Relaxed surfaces of Pd13Ga5 (C2/m)

Miller indices refer to the conventional cell with roughly a = 24.3 Å, b = 4.1 Å, c = 5.5 Å, beta = 102.5°. A slab's termination, or an adsorbate's site, needn't be the most stable one. Unless it was free, the lattice is the bulk crystal's, which may come from another functional.

A (11-2) slab (20 Ga and 52 Pd atoms), relaxed in RPBE:
72
Lattice="9.9695 0 0 -3.2177 12.1457 0 0 0 22.065" pbc="T T F"
Ga 3.235 9.375 7.199
Pd 5.643 10.153 7.233
Pd 0.751 10.87 7.347
Pd -1.615 9.29 7.38
Ga 3.717 4.117 7.519
Pd 1.279 5.264 7.536
Pd 8.901 3.67 7.628
Pd 6.148 4.922 7.564
Pd -1.336 6.495 7.584
Pd 3.745 6.816 7.644
Pd 1.124 8.03 7.636
Ga 6.281 7.6 7.71
Pd 3.416 11.903 7.678
Ga -1.519 12.037 7.678
Pd 9.26 0.833 7.916
Pd 4.307 1.541 7.906
Ga 6.801 2.309 7.947
Pd 1.666 2.517 7.941
Ga -0.177 9.203 9.473
Pd 2.268 10.069 9.526
Pd -2.747 10.676 9.542
Pd 4.882 9.006 9.615
Ga 0.303 3.912 9.765
Pd 2.76 4.802 9.825
Pd 7.803 5.03 9.848
Pd 5.396 3.477 9.879
Pd 5.257 6.274 9.9
Pd 0.273 6.558 9.929
Pd 7.663 7.836 9.947
Ga 4.899 11.732 9.872
Pd -0.057 11.757 9.906
Ga 2.751 7.448 9.998
Pd 5.791 0.682 10.217
Ga 3.261 2.154 10.24
Pd 8.183 2.293 10.196
Pd 0.817 1.257 10.289
Ga 6.347 8.972 11.825
Pd -1.179 9.868 11.776
Pd 3.817 10.444 11.848
Pd 1.425 8.832 11.869
Pd 1.945 3.29 12.118
Ga 6.857 3.678 12.067
Pd -0.635 4.568 12.136
Pd 4.351 4.852 12.165
Pd 1.805 6.095 12.217
Pd 6.848 6.324 12.24
Pd 4.212 7.649 12.186
Ga 1.491 11.539 12.193
Pd 6.447 11.514 12.159
Ga -0.665 7.214 12.3
Pd 4.726 2.12 12.45
Pd 2.386 0.449 12.523
Pd 7.34 1.057 12.539
Ga -0.184 1.922 12.592
Pd -2.027 8.609 14.124
Ga 2.808 8.817 14.118
Pd 0.348 10.292 14.149
Pd 5.301 9.585 14.159
Pd 8.484 3.095 14.429
Ga 3.327 3.526 14.355
Pd 5.863 4.31 14.421
Pd 0.707 7.455 14.437
Ga -2.061 11.235 14.387
Pd 2.974 11.368 14.386
Pd 0.974 4.63 14.481
Pd 8.329 5.861 14.529
Pd 3.46 6.203 14.501
Ga 5.891 7.009 14.546
Pd 8.857 0.256 14.718
Pd 1.254 1.835 14.685
Pd 3.965 0.972 14.832
Ga 6.373 1.75 14.866

A (11-2) slab with H added as an adsorbate (20 Ga, 1 H and 52 Pd atoms), relaxed in RPBE with the first 36 atoms held:
73
Lattice="9.9695 0 0 -3.2177 12.1457 0 0 0 22.065" pbc="T T F"
Ga 3.235 9.375 5.949
Pd 5.643 10.153 5.983
Pd -1.615 9.29 6.13
Pd 0.751 10.87 6.097
Ga 3.717 4.117 6.269
Pd 6.148 4.922 6.314
Pd 1.279 5.264 6.286
Pd -1.336 6.495 6.334
Pd 8.901 3.67 6.378
Pd 3.745 6.816 6.394
Pd 1.124 8.03 6.386
Pd 3.416 11.903 6.428
Ga -1.519 12.037 6.428
Ga 6.281 7.6 6.46
Pd 9.26 0.833 6.666
Pd 4.307 1.541 6.656
Ga 6.801 2.309 6.697
Pd 1.666 2.517 6.691
Ga -0.177 9.203 8.223
Pd 2.268 10.069 8.276
Pd -2.747 10.676 8.292
Pd 4.882 9.006 8.365
Ga 0.303 3.912 8.515
Pd 5.396 3.477 8.629
Pd 2.76 4.802 8.575
Pd 7.803 5.03 8.598
Pd 5.257 6.274 8.65
Ga 4.899 11.732 8.622
Pd 0.273 6.558 8.679
Ga 2.751 7.448 8.748
Pd 7.663 7.836 8.697
Pd -0.057 11.757 8.656
Pd 8.183 2.293 8.946
Pd 5.791 0.682 8.967
Pd 0.817 1.257 9.039
Ga 3.261 2.154 8.99
Pd -1.179 9.868 10.525
Pd 1.424 8.824 10.621
Ga 6.344 8.965 10.574
Pd 3.813 10.445 10.602
Ga 6.84 3.673 10.817
Pd 1.945 3.284 10.882
Pd -0.639 4.548 10.888
Pd 4.346 4.848 10.915
Pd 4.208 7.642 10.941
Pd 6.441 11.507 10.907
Pd 1.799 6.086 10.971
Pd 6.844 6.32 10.997
Ga -0.668 7.202 11.047
Ga 1.494 11.539 10.951
Pd 4.707 2.11 11.205
Pd 2.377 0.44 11.271
Pd 7.337 1.08 11.31
Ga -0.18 1.906 11.347
Pd -2.028 8.584 12.866
Ga 2.818 8.815 12.874
Pd 5.306 9.583 12.911
Pd 0.34 10.283 12.903
Ga 3.337 3.513 13.123
Ga -2.065 11.223 13.144
Pd 2.976 11.362 13.149
Pd 8.467 3.058 13.21
Pd 5.852 4.31 13.178
Pd 0.714 7.471 13.187
Pd 0.96 4.634 13.267
Pd 8.325 5.866 13.324
Pd 3.442 6.186 13.256
Ga 5.87 7.006 13.295
Pd 1.266 1.823 13.438
Pd 8.864 0.234 13.47
Pd 3.949 0.944 13.591
Ga 6.334 1.744 13.634
H -0.699 4.496 14.062

A (11-2) slab with H added as an adsorbate (20 Ga, 1 H and 52 Pd atoms), relaxed in RPBE with the first 36 atoms held:
73
Lattice="9.9695 0 0 -3.2177 12.1457 0 0 0 22.065" pbc="T T F"
Ga 3.235 9.375 5.949
Pd 5.643 10.153 5.983
Pd -1.615 9.29 6.13
Pd 0.751 10.87 6.097
Ga 3.717 4.117 6.269
Pd 6.148 4.922 6.314
Pd 1.279 5.264 6.286
Pd -1.336 6.495 6.334
Pd 8.901 3.67 6.378
Pd 3.745 6.816 6.394
Pd 1.124 8.03 6.386
Pd 3.416 11.903 6.428
Ga -1.519 12.037 6.428
Ga 6.281 7.6 6.46
Pd 9.26 0.833 6.666
Pd 4.307 1.541 6.656
Ga 6.801 2.309 6.697
Pd 1.666 2.517 6.691
Ga -0.177 9.203 8.223
Pd 2.268 10.069 8.276
Pd -2.747 10.676 8.292
Pd 4.882 9.006 8.365
Ga 0.303 3.912 8.515
Pd 5.396 3.477 8.629
Pd 2.76 4.802 8.575
Pd 7.803 5.03 8.598
Pd 5.257 6.274 8.65
Ga 4.899 11.732 8.622
Pd 0.273 6.558 8.679
Ga 2.751 7.448 8.748
Pd 7.663 7.836 8.697
Pd -0.057 11.757 8.656
Pd 8.183 2.293 8.946
Pd 5.791 0.682 8.967
Pd 0.817 1.257 9.039
Ga 3.261 2.154 8.99
Pd -1.179 9.878 10.53
Pd 1.422 8.836 10.627
Ga 6.351 8.969 10.577
Pd 3.811 10.441 10.601
Ga 6.857 3.669 10.82
Pd 1.937 3.293 10.885
Pd -0.629 4.566 10.888
Pd 4.347 4.852 10.914
Pd 4.216 7.647 10.938
Pd 6.438 11.513 10.902
Pd 1.804 6.1 10.967
Pd 6.847 6.31 10.996
Ga -0.67 7.215 11.044
Ga 1.49 11.544 10.955
Pd 4.715 2.118 11.198
Pd 2.375 0.453 11.274
Pd 7.334 1.057 11.294
Ga -0.189 1.916 11.344
Pd -2.032 8.602 12.865
Ga 2.819 8.821 12.87
Pd 5.303 9.598 12.913
Pd 0.35 10.286 12.91
Ga 3.354 3.52 13.114
Ga -2.065 11.216 13.132
Pd 2.986 11.371 13.149
Pd 8.472 3.081 13.184
Pd 5.87 4.324 13.17
Pd 0.707 7.468 13.199
Pd 0.979 4.613 13.277
Pd 8.333 5.857 13.318
Pd 3.461 6.202 13.252
Ga 5.88 7.019 13.291
Pd 1.261 1.843 13.438
Pd 8.874 0.257 13.47
Pd 3.962 0.956 13.586
Ga 6.358 1.754 13.624
H 0.047 5.955 14.071

A (11-2) slab with H added as an adsorbate (20 Ga, 1 H and 52 Pd atoms), relaxed in RPBE with the first 36 atoms held:
73
Lattice="9.9695 0 0 -3.2177 12.1457 0 0 0 22.065" pbc="T T F"
Ga 3.235 9.375 5.949
Pd 5.643 10.153 5.983
Pd -1.615 9.29 6.13
Pd 0.751 10.87 6.097
Ga 3.717 4.117 6.269
Pd 6.148 4.922 6.314
Pd 1.279 5.264 6.286
Pd -1.336 6.495 6.334
Pd 8.901 3.67 6.378
Pd 3.745 6.816 6.394
Pd 1.124 8.03 6.386
Pd 3.416 11.903 6.428
Ga -1.519 12.037 6.428
Ga 6.281 7.6 6.46
Pd 9.26 0.833 6.666
Pd 4.307 1.541 6.656
Ga 6.801 2.309 6.697
Pd 1.666 2.517 6.691
Ga -0.177 9.203 8.223
Pd 2.268 10.069 8.276
Pd -2.747 10.676 8.292
Pd 4.882 9.006 8.365
Ga 0.303 3.912 8.515
Pd 5.396 3.477 8.629
Pd 2.76 4.802 8.575
Pd 7.803 5.03 8.598
Pd 5.257 6.274 8.65
Ga 4.899 11.732 8.622
Pd 0.273 6.558 8.679
Ga 2.751 7.448 8.748
Pd 7.663 7.836 8.697
Pd -0.057 11.757 8.656
Pd 8.183 2.293 8.946
Pd 5.791 0.682 8.967
Pd 0.817 1.257 9.039
Ga 3.261 2.154 8.99
Pd -1.193 9.857 10.549
Pd 1.419 8.834 10.615
Ga 6.346 8.963 10.569
Pd 3.81 10.439 10.599
Ga 6.862 3.662 10.824
Pd 1.933 3.292 10.873
Pd -0.639 4.573 10.898
Pd 4.343 4.849 10.916
Pd 4.214 7.645 10.938
Pd 6.445 11.509 10.909
Pd 1.803 6.1 10.966
Pd 6.845 6.303 10.99
Ga -0.677 7.217 11.046
Ga 1.496 11.546 10.958
Pd 4.722 2.117 11.198
Pd 2.382 0.445 11.271
Pd 7.34 1.049 11.293
Ga -0.185 1.915 11.353
Ga 2.818 8.82 12.869
Pd 5.333 9.588 12.895
Pd 0.375 10.292 12.91
Pd -1.982 8.603 12.973
Ga 3.333 3.52 13.111
Ga -2.052 11.22 13.135
Pd 8.489 3.098 13.191
Pd 5.869 4.314 13.166
Pd 0.982 4.617 13.235
Pd 3.45 6.206 13.248
Pd 0.698 7.436 13.202
Pd 3.006 11.365 13.153
Ga 5.887 7.017 13.29
Pd 1.268 1.83 13.442
Pd 8.316 5.869 13.361
Pd 8.875 0.257 13.471
Pd 3.979 0.96 13.582
Ga 6.378 1.754 13.623
H -0.907 7.415 14.028

A (11-2) slab with S added as an adsorbate (20 Ga, 52 Pd and 1 S atoms), relaxed in RPBE with the first 36 atoms held:
73
Lattice="9.9695 0 0 -3.2177 12.1457 0 0 0 22.065" pbc="T T F"
Ga 3.235 9.375 5.949
Pd 5.643 10.153 5.983
Pd -1.615 9.29 6.13
Pd 0.751 10.87 6.097
Ga 3.717 4.117 6.269
Pd 6.148 4.922 6.314
Pd 1.279 5.264 6.286
Pd -1.336 6.495 6.334
Pd 8.901 3.67 6.378
Pd 3.745 6.816 6.394
Pd 1.124 8.03 6.386
Pd 3.416 11.903 6.428
Ga -1.519 12.037 6.428
Ga 6.281 7.6 6.46
Pd 9.26 0.833 6.666
Pd 4.307 1.541 6.656
Ga 6.801 2.309 6.697
Pd 1.666 2.517 6.691
Ga -0.177 9.203 8.223
Pd 2.268 10.069 8.276
Pd -2.747 10.676 8.292
Pd 4.882 9.006 8.365
Ga 0.303 3.912 8.515
Pd 5.396 3.477 8.629
Pd 2.76 4.802 8.575
Pd 7.803 5.03 8.598
Pd 5.257 6.274 8.65
Ga 4.899 11.732 8.622
Pd 0.273 6.558 8.679
Ga 2.751 7.448 8.748
Pd 7.663 7.836 8.697
Pd -0.057 11.757 8.656
Pd 8.183 2.293 8.946
Pd 5.791 0.682 8.967
Pd 0.817 1.257 9.039
Ga 3.261 2.154 8.99
Pd -1.181 9.874 10.524
Pd 1.416 8.816 10.616
Ga 6.348 8.967 10.57
Pd 3.805 10.456 10.602
Ga 6.836 3.683 10.805
Pd 1.95 3.278 10.885
Pd -0.647 4.512 10.901
Pd 4.352 4.846 10.912
Pd 4.211 7.643 10.928
Pd 6.434 11.507 10.901
Pd 1.801 6.081 10.972
Pd 6.854 6.334 11
Ga 1.494 11.546 10.953
Ga -0.662 7.172 11.059
Pd 4.711 2.106 11.203
Pd 2.371 0.441 11.275
Pd 7.35 1.11 11.331
Ga -0.178 1.902 11.373
Pd -2.014 8.571 12.852
Ga 2.822 8.824 12.862
Pd 5.308 9.572 12.902
Pd 0.352 10.284 12.896
Ga 3.368 3.497 13.109
Ga -2.055 11.204 13.124
Pd 5.861 4.297 13.168
Pd 3.47 6.213 13.239
Pd 0.726 7.481 13.189
Pd 2.991 11.363 13.152
Pd 8.471 3.001 13.331
Pd 1.041 4.659 13.293
Ga 5.887 7.007 13.309
Pd 8.292 5.854 13.381
Pd 8.895 0.203 13.478
Pd 1.276 1.833 13.454
Pd 3.952 0.937 13.584
Ga 6.322 1.731 13.653
S -0.595 4.48 14.893

A (11-2) slab with S added as an adsorbate (20 Ga, 52 Pd and 1 S atoms), relaxed in RPBE with the first 36 atoms held:
73
Lattice="9.9695 0 0 -3.2177 12.1457 0 0 0 22.065" pbc="T T F"
Ga 3.235 9.375 5.949
Pd 5.643 10.153 5.983
Pd -1.615 9.29 6.13
Pd 0.751 10.87 6.097
Ga 3.717 4.117 6.269
Pd 6.148 4.922 6.314
Pd 1.279 5.264 6.286
Pd -1.336 6.495 6.334
Pd 8.901 3.67 6.378
Pd 3.745 6.816 6.394
Pd 1.124 8.03 6.386
Pd 3.416 11.903 6.428
Ga -1.519 12.037 6.428
Ga 6.281 7.6 6.46
Pd 9.26 0.833 6.666
Pd 4.307 1.541 6.656
Ga 6.801 2.309 6.697
Pd 1.666 2.517 6.691
Ga -0.177 9.203 8.223
Pd 2.268 10.069 8.276
Pd -2.747 10.676 8.292
Pd 4.882 9.006 8.365
Ga 0.303 3.912 8.515
Pd 5.396 3.477 8.629
Pd 2.76 4.802 8.575
Pd 7.803 5.03 8.598
Pd 5.257 6.274 8.65
Ga 4.899 11.732 8.622
Pd 0.273 6.558 8.679
Ga 2.751 7.448 8.748
Pd 7.663 7.836 8.697
Pd -0.057 11.757 8.656
Pd 8.183 2.293 8.946
Pd 5.791 0.682 8.967
Pd 0.817 1.257 9.039
Ga 3.261 2.154 8.99
Pd -1.182 9.888 10.519
Pd 1.41 8.835 10.629
Ga 6.35 8.975 10.569
Pd 3.804 10.447 10.594
Ga 6.861 3.678 10.819
Pd 1.936 3.292 10.88
Pd -0.626 4.562 10.901
Pd 4.342 4.853 10.911
Pd 4.217 7.647 10.933
Pd 6.432 11.524 10.902
Pd 1.795 6.104 10.987
Pd 6.841 6.311 10.99
Ga -0.669 7.217 11.049
Ga 1.493 11.551 10.955
Pd 4.719 2.123 11.193
Pd 2.376 0.452 11.262
Pd 7.334 1.067 11.301
Ga -0.194 1.929 11.352
Pd -2.047 8.598 12.829
Ga 2.821 8.82 12.853
Pd 5.295 9.595 12.9
Pd 0.343 10.295 12.893
Ga 3.376 3.498 13.103
Ga -2.075 11.2 13.119
Pd 2.983 11.364 13.146
Pd 8.453 3.065 13.208
Pd 5.866 4.323 13.166
Pd 0.724 7.481 13.245
Pd 1.024 4.541 13.315
Pd 8.286 5.865 13.345
Pd 3.471 6.208 13.26
Ga 5.87 7.023 13.293
Pd 1.268 1.791 13.428
Pd 8.865 0.242 13.473
Pd 3.963 0.944 13.573
Ga 6.343 1.75 13.626
S 0.045 5.913 14.866

A (11-2) slab (25 Ga and 65 Pd atoms), relaxed in r2SCAN:
90
Lattice="9.7867 0 0 -3.1535 11.9091 0 0 0 24.1857" pbc="T T F"
Ga 3.168 9.195 7.215
Pd 5.544 9.949 7.217
Pd 0.751 10.656 7.338
Pd -1.577 9.108 7.359
Ga 3.657 4.042 7.526
Pd 6.045 4.833 7.55
Pd 1.257 5.162 7.54
Pd 8.742 3.603 7.638
Pd -1.307 6.362 7.568
Pd 3.671 6.688 7.631
Pd 1.094 7.869 7.628
Ga 6.167 7.451 7.673
Pd 3.368 11.663 7.701
Ga -1.477 11.804 7.655
Pd 9.095 0.82 7.908
Pd 4.233 1.503 7.904
Ga 6.679 2.262 7.939
Pd 1.646 2.47 7.931
Ga -0.184 9.026 9.418
Pd 2.203 9.859 9.499
Pd -2.691 10.482 9.485
Pd 4.779 8.853 9.55
Ga 0.303 3.834 9.721
Pd 5.304 3.406 9.811
Pd 2.711 4.697 9.79
Pd 7.651 4.945 9.813
Pd 5.153 6.16 9.836
Pd -0.052 11.539 9.843
Ga 4.843 11.528 9.849
Pd 0.268 6.427 9.896
Ga 2.699 7.303 9.937
Pd 7.518 7.688 9.858
Pd 5.698 0.657 10.182
Pd 0.805 1.253 10.237
Ga 3.205 2.118 10.19
Pd 8.027 2.246 10.158
Ga 6.233 8.825 11.669
Pd -1.135 9.659 11.676
Pd 1.429 8.64 11.828
Pd 3.747 10.276 11.762
Ga 6.725 3.64 11.962
Pd -0.618 4.457 12.033
Pd 1.946 3.212 12.094
Pd 4.296 4.75 12.061
Pd 1.784 5.965 12.124
Pd 4.134 7.502 12.092
Ga 1.463 11.312 12.093
Pd 6.357 11.312 12.093
Pd 6.698 6.258 12.153
Ga -0.645 7.075 12.223
Pd 2.333 0.438 12.424
Pd 4.651 2.074 12.358
Pd 7.215 1.056 12.51
Ga -0.154 1.889 12.517
Pd 5.274 9.461 13.949
Pd -1.947 8.468 14.027
Ga 2.875 8.597 13.996
Pd 0.382 10.057 14.004
Ga 3.38 3.412 14.248
Pd 8.348 3.027 14.328
Pd 5.812 4.288 14.29
Pd 0.927 4.555 14.35
Ga -1.917 11.096 14.337
Pd 2.978 11.084 14.343
Pd 8.216 5.77 14.373
Pd 3.369 6.018 14.396
Pd 0.775 7.309 14.375
Ga 5.776 6.881 14.465
Pd 1.301 1.862 14.635
Pd 8.77 0.233 14.701
Pd 3.877 0.855 14.687
Ga 6.264 1.688 14.768
Ga -0.599 8.452 16.246
Pd 4.434 8.245 16.254
Pd 1.847 9.211 16.282
Pd 6.771 9.895 16.278
Ga -0.088 3.263 16.513
Pd 7.125 7.112 16.548
Ga 4.403 10.82 16.53
Pd -0.441 10.96 16.485
Pd 4.986 2.846 16.558
Pd 2.409 4.027 16.555
Pd 7.387 4.353 16.618
Pd 4.823 5.553 16.646
Pd 0.035 5.881 16.636
Ga 2.423 6.672 16.66
Pd 5.329 0.058 16.848
Pd 7.656 1.607 16.827
Pd 0.535 0.766 16.969
Ga 2.912 1.519 16.971

A (910) slab (25 Ga and 65 Pd atoms), relaxed in r2SCAN:
90
Lattice="5.4883 0 0 -2.6325 21.7516 0 0 0 23.742" pbc="T T F"
Pd 3.956 5.486 7.267
Pd -0.949 10.468 7.313
Ga 3.119 12.866 7.299
Ga 4.842 0.699 7.397
Pd 0.022 3.2 7.364
Pd 2.926 8.133 7.388
Pd -1.797 15.286 7.407
Ga 2.536 3.466 7.467
Ga 0.362 8.273 7.516
Pd 0.277 13.093 7.52
Pd 2.223 17.75 7.472
Pd -1.915 20.212 7.459
Pd 1.942 0.995 7.557
Pd 1.198 5.851 7.604
Pd -0.497 17.798 7.568
Pd 1.786 10.759 7.68
Ga 0.808 15.616 7.713
Pd 0.837 20.329 7.748
Pd 3.873 2.154 9.309
Pd 4.567 7.092 9.38
Ga 3.142 9.532 9.444
Ga 0.031 4.754 9.523
Pd 3.824 11.947 9.523
Pd 2.214 14.32 9.508
Ga 2.193 19.137 9.55
Pd 2.807 4.782 9.647
Pd 0.226 9.692 9.704
Pd -0.494 14.484 9.74
Pd -1.946 16.822 9.712
Pd -2.547 21.653 9.711
Ga 0.016 21.735 9.749
Pd 1.156 2.505 9.848
Ga 0.901 12.184 9.848
Pd 1.809 7.417 9.891
Pd -0.764 19.347 9.863
Pd 0.818 16.982 9.978
Pd 4.529 3.664 11.565
Pd 2.255 10.917 11.648
Pd 1.278 20.518 11.593
Ga 3.127 6.155 11.705
Pd 3.831 8.567 11.653
Ga 2.187 15.735 11.725
Pd 0.22 6.22 11.799
Pd 3.537 13.409 11.811
Ga 0.112 1.376 11.871
Pd 2.856 1.376 11.871
Pd -0.458 11.095 11.931
Pd 2.86 18.285 11.943
Ga 0.892 8.769 12.017
Ga -0.048 18.349 12.037
Pd 1.801 3.986 12.149
Pd 0.824 13.588 12.094
Pd -0.752 15.937 12.089
Pd -1.45 20.84 12.177
Pd 2.261 7.523 13.764
Pd 4.555 0.248 13.894
Pd 3.843 5.157 13.879
Ga 2.178 12.32 13.894
Pd 1.27 17.087 13.851
Ga 3.063 2.769 13.993
Pd 0.138 2.852 14.031
Pd -0.464 7.682 14.03
Pd 3.573 10.021 14.002
Pd 2.853 14.812 14.038
Pd 0.272 19.722 14.095
Ga 0.886 5.368 14.192
Pd 0.865 10.185 14.234
Pd -0.745 12.558 14.219
Ga 3.049 19.75 14.219
Ga -0.063 14.972 14.298
Pd 1.839 0.598 14.433
Pd -1.488 17.413 14.362
Pd 2.242 4.175 15.994
Ga 2.271 8.888 16.029
Pd 1.294 13.745 16.062
Pd 1.881 18.653 16.138
Pd 3.77 1.758 16.185
Pd 3.576 6.706 16.173
Pd 2.802 11.411 16.222
Ga 2.717 16.231 16.226
Ga 0.87 2.053 16.345
Pd -0.495 4.293 16.283
Pd 0.856 6.755 16.27
Pd -0.612 9.219 16.335
Ga 0.543 21.038 16.275
Ga -0.04 11.638 16.443
Pd -1.461 14.036 16.429
Pd 0.153 16.371 16.354
Pd -2.431 21.304 16.378
Pd -0.877 19.018 16.475

A (100) slab (5 Ga and 13 Pd atoms), relaxed in r2SCAN:
18
Lattice="4.0515 0 0 0 5.4883 0 0 0 24.945" pbc="T T F"
Pd 0 3.601 7.165
Pd 0 0.882 7.642
Ga 2.026 2.267 8.179
Pd 2.026 4.735 8.669
Pd 0 2.911 9.802
Ga 0 5.462 9.975
Pd 2.026 1.283 10.762
Pd 2.026 4.032 11.436
Pd 0 0.223 12.472
Ga 0 2.967 12.472
Pd 2.026 1.903 13.509
Pd 2.026 4.652 14.183
Ga 0 0.473 14.97
Pd 0 3.024 15.143
Pd 2.026 1.2 16.276
Ga 2.026 3.668 16.766
Pd 0 5.053 17.303
Pd 0 2.333 17.78

A (40-1) slab (30 Ga and 78 Pd atoms), relaxed in r2SCAN:
108
Lattice="8.103 0 0 2.0258 14.5038 0 0 0 27.7473" pbc="T T F"
Ga 2.024 12.564 7.438
Pd 3.887 10.618 7.675
Pd 8.269 10.62 7.673
Pd 2.033 5.737 8.029
Pd 6.071 5.7 8.05
Ga 2.025 9.013 8.019
Pd 4.095 7.667 8.062
Pd 8.059 7.664 8.059
Ga 6.078 9.184 8.106
Pd 8.112 3.772 8.348
Pd 4.043 3.757 8.372
Pd 8.101 0.608 8.568
Pd 4.054 0.711 8.63
Pd 4.059 13.188 8.696
Pd 8.094 13.189 8.7
Ga 2.009 2.256 8.876
Ga 6.094 2.268 8.875
Pd 6.076 11.332 9.351
Pd 2.027 11.259 9.622
Ga 4.056 5.842 9.824
Ga 8.1 5.845 9.817
Pd 2.026 7.487 10.117
Pd 6.077 7.475 10.166
Pd 4.085 9.484 10.175
Pd 8.07 9.483 10.17
Pd 2.022 4.414 10.435
Pd 6.082 4.406 10.452
Ga 6.079 13.558 10.535
Ga 2.024 13.544 10.596
Pd 4.057 2.432 10.703
Pd 8.1 2.407 10.652
Pd 2.023 0.512 10.792
Pd 6.079 0.518 10.801
Pd 4.112 12.133 11.265
Pd 8.042 12.127 11.264
Ga 6.078 9.828 11.62
Ga 2.024 9.606 11.674
Pd 4.029 7.421 12.029
Pd 8.125 7.421 12.03
Pd 8.1 4.527 12.445
Pd 4.057 4.54 12.456
Pd 2.018 2.594 12.563
Pd 6.087 2.605 12.594
Ga 2.024 5.986 12.598
Ga 6.081 5.99 12.621
Pd 4.051 0.591 12.786
Pd 8.104 0.606 12.78
Pd 4.044 10.021 13.128
Pd 8.11 10.023 13.132
Pd 2.025 11.981 13.068
Pd 6.077 11.983 13.153
Ga 4.048 13.645 13.439
Ga 8.106 13.639 13.424
Pd 6.077 8.207 13.83
Pd 2.026 8.171 13.917
Ga 4.055 2.733 14.309
Ga 8.1 2.739 14.323
Pd 2.026 4.395 14.594
Pd 4.059 6.357 14.619
Pd 8.096 6.355 14.615
Pd 6.078 4.397 14.679
Pd 2.027 1.283 14.962
Pd 6.077 1.268 14.967
Ga 2.022 10.388 15.126
Ga 6.079 10.392 15.149
Pd 2.016 13.773 15.153
Pd 6.085 13.784 15.185
Pd 4.046 11.838 15.291
Pd 8.106 11.85 15.303
Pd 4.074 8.957 15.719
Pd 8.081 8.957 15.718
Ga 2.025 6.55 16.128
Ga 6.079 6.772 16.073
Pd 3.991 4.245 16.482
Pd 8.164 4.251 16.484
Pd 8.101 1.357 16.946
Pd 4.054 1.362 16.955
Pd 4.046 13.946 17.044
Pd 8.106 13.971 17.095
Ga 2.024 2.819 17.212
Ga 6.079 2.834 17.152
Pd 2.021 11.972 17.295
Pd 6.081 11.964 17.312
Pd 4.018 6.894 17.573
Pd 8.136 6.895 17.577
Pd 2.026 8.903 17.582
Pd 6.077 8.891 17.63
Ga 4.047 10.536 17.923
Ga 8.106 10.533 17.931
Pd 6.076 5.119 18.126
Pd 2.027 5.046 18.396
Ga 2.009 14.11 18.872
Ga 6.094 14.122 18.871
Pd 8.112 3.189 19.047
Pd 2.023 1.163 19.117
Pd 4.044 3.19 19.051
Pd 6.079 1.267 19.179
Pd 4.06 12.621 19.376
Pd 8.094 12.605 19.4
Ga 2.025 7.194 19.641
Ga 6.078 7.365 19.728
Pd 4.008 8.711 19.685
Pd 8.147 8.714 19.688
Pd 6.07 10.641 19.719
Pd 2.032 10.678 19.698
Pd 4.216 5.76 20.072
Pd 7.937 5.758 20.074
Ga 6.079 3.813 20.309
